Relaxed point defects in Tm3Ni6Ge2 (Im-3m)

Each is one defect in a periodic cell, named by the atoms that it adds and removes. Nearby atoms may have rearranged, and its site needn't be the most stable one. Unless it was free, the lattice is the bulk crystal's, which may come from another functional.

One interstitial C atom (CGe4Ni12Tm6), relaxed in r2SCAN with the lattice free:
23
Lattice="4.3506 4.3506 -4.3506 4.3506 4.3506 4.3506 4.3506 -4.3506 4.3506" pbc="T T T"
Ge 6.497 6.496 -2.154
Tm 4.321 4.321 -1.904
Ni 7.237 4.321 -1.413
Tm 8.672 2.396 0.021
Ni 2.887 2.886 0.021
Ni 5.756 2.886 0.021
Ni 5.756 5.756 0.021
Tm 8.672 6.246 0.021
C 8.672 8.671 0.021
Ni 4.321 1.405 1.456
Ni 7.237 4.321 1.456
Ni 10.107 4.321 1.456
Tm 4.321 4.321 1.946
Ge 6.497 2.146 2.197
Ge 6.497 6.496 2.197
Ge 10.847 6.496 2.197
Ni 5.756 -0.03 2.937
Ni 8.672 2.886 2.937
Ni 8.672 5.756 2.937
Ni 7.237 1.405 4.372
Tm 6.747 4.321 4.372
Tm 10.597 4.321 4.372
Ni 8.672 2.886 5.807
